Relaxed structures from a DFT study of the reaction Co(CO)3(NO)* → Co(CO)3* + NO* on Si-terminated CoSi2(111) precovered with 3.6 CO per nm²

They can include metastable forms and reference structures, such as a clean host or a free molecule. Learned potentials proposed many of the starting structures, and made any amorphous part.

A slab (C4Co36O4Si72), relaxed in rev-vdW-DF2 with the first 54 atoms held:
116
Lattice="11.3475 0 0 -5.6737 9.8272 0 0 0 30" pbc="T T F"
Si 0 2.184 6
Si 3.783 2.184 6
Si 7.565 2.184 6
Si -1.891 5.46 6
Si 1.891 5.46 6
Si 5.674 5.46 6
Si -3.782 8.735 6
Si 0 8.735 6
Si 3.783 8.735 6
Co 1.891 1.092 6.772
Co 5.674 1.092 6.772
Co 9.456 1.092 6.772
Co 0 4.368 6.772
Co 3.783 4.368 6.772
Co 7.565 4.368 6.772
Co -1.891 7.643 6.772
Co 1.891 7.643 6.772
Co 5.674 7.643 6.772
Si 0 0 7.544
Si 3.783 0 7.544
Si 7.565 0 7.544
Si -1.891 3.276 7.544
Si 1.891 3.276 7.544
Si 5.674 3.276 7.544
Si -3.783 6.552 7.544
Si 0 6.552 7.544
Si 3.783 6.552 7.544
Si 1.891 1.092 9.088
Si 5.674 1.092 9.088
Si 9.456 1.092 9.088
Si 0 4.368 9.088
Si 3.783 4.368 9.088
Si 7.565 4.368 9.088
Si -1.891 7.643 9.088
Si 1.891 7.643 9.088
Si 5.674 7.643 9.088
Co 0 0 9.861
Co 3.783 0 9.861
Co 7.565 0 9.861
Co -1.891 3.276 9.861
Co 1.891 3.276 9.861
Co 5.674 3.276 9.861
Co -3.783 6.552 9.861
Co 0 6.552 9.861
Co 3.783 6.552 9.861
Si 0 2.184 10.633
Si 3.783 2.184 10.633
Si 7.565 2.184 10.633
Si -1.891 5.46 10.633
Si 1.891 5.46 10.633
Si 5.674 5.46 10.633
Si -3.782 8.735 10.633
Si 0 8.735 10.633
Si 3.783 8.735 10.633
Si 3.77 0.011 12.146
Si 0.002 0.003 12.162
Si 7.539 0.002 12.162
Si 1.877 3.259 12.179
Si 5.665 3.259 12.178
Si 9.446 3.277 12.189
Si -3.792 6.572 12.166
Si -0.011 6.572 12.166
Si 3.772 6.573 12.171
Co 1.88 5.463 12.908
Co 5.666 5.463 12.909
Co 3.771 8.764 12.947
Co -0.01 2.164 13.006
Co 3.772 2.166 13.001
Co 7.555 2.164 13.004
Co -1.901 5.485 12.95
Co -3.775 8.752 12.99
Co -0.031 8.753 12.99
Si 1.882 1.094 13.746
Si 5.659 1.095 13.746
Si -0.011 4.377 13.693
Si 3.77 4.38 13.677
Si 7.552 4.378 13.693
Si 1.881 7.648 13.677
Si 5.657 7.648 13.676
Si -1.905 7.652 13.717
Si 9.444 1.093 13.754
Si -1.913 5.531 15.234
Si 1.891 5.488 15.172
Si 5.629 5.488 15.171
Si 3.758 8.743 15.219
Si -0.019 2.188 15.299
Si 3.76 2.229 15.279
Si 7.539 2.188 15.298
Si -3.802 8.72 15.259
Si -0.028 8.72 15.26
Co -0.025 4.391 16.006
Co 3.76 4.39 16.005
Co 7.545 4.39 16.006
Co 1.868 7.66 16.001
Co 5.648 7.66 16.001
Co 1.864 1.111 16.379
Co 5.652 1.112 16.377
Co 9.431 1.116 16.373
Co -1.917 7.668 16.356
Si 3.76 0.02 16.564
Si -1.912 3.413 16.647
Si 1.878 9.735 16.648
Si 5.639 9.735 16.647
Si 1.869 3.428 16.673
Si 5.654 3.43 16.673
Si 0.078 6.506 16.67
Si 7.438 6.504 16.667
Si 3.759 6.559 16.655
C 1.847 1.164 18.125
C 5.675 1.183 18.122
C 9.428 1.204 18.118
C -1.93 7.62 18.101
O 1.847 1.178 19.287
O 5.682 1.21 19.284
O 9.426 1.245 19.279
O -1.94 7.618 19.263
